Relaxed structures: Pm-3m RbGeI3(110) on F-43m BAs(110)

1 cell of RbGeI3(110) on 3 of BAs(110), with [001] along [1-1-2]; the film is strained by +0.5% and +0.5% in the plane and −0.2% along its normal. The learned potential PET-MAD placed the film on the substrate, for up to three pairs of terminations. DFT then relaxed up to 6 Å on each side of the interface, with the rest of the substrate held and the rest of the film rigid, and the same atoms of each slab alone.

The strained slab of Pm-3m RbGeI3(110) alone (6 Ge, 18 I and 6 Rb atoms), relaxed in r2SCAN+rVV10:
30
Lattice="3.3803 4.7805 0 -6.7606 4.7805 0 0 0 38.4" pbc="T T F"
I 0.466 6.04 7.263
I -3.545 5.132 8.729
Ge -1.392 7.383 8.688
Rb -0.278 2.933 9.314
I 2.951 4.194 10.782
I -0.512 6.638 11.192
I -0.202 2.842 13.025
Rb -3.582 5.232 13.025
Ge 1.488 5.232 13.025
I -0.202 6.428 15.08
I -3.582 8.818 15.08
Rb -0.202 2.842 17.135
I -3.582 5.232 17.135
Ge -1.892 7.623 17.135
I -0.202 6.428 19.19
I -3.582 8.818 19.19
I -0.202 2.842 21.245
Rb -3.582 5.232 21.245
Ge 1.488 5.232 21.245
I -0.202 6.428 23.3
I -3.582 8.818 23.3
Rb -0.202 2.842 25.355
I -3.582 5.232 25.355
Ge -1.892 7.623 25.355
I 2.874 4.245 27.192
I -0.408 6.57 27.599
Rb -3.65 5.31 29.065
I -0.182 2.756 29.64
Ge 2.008 5.009 29.709
I -2.902 8.407 31.139
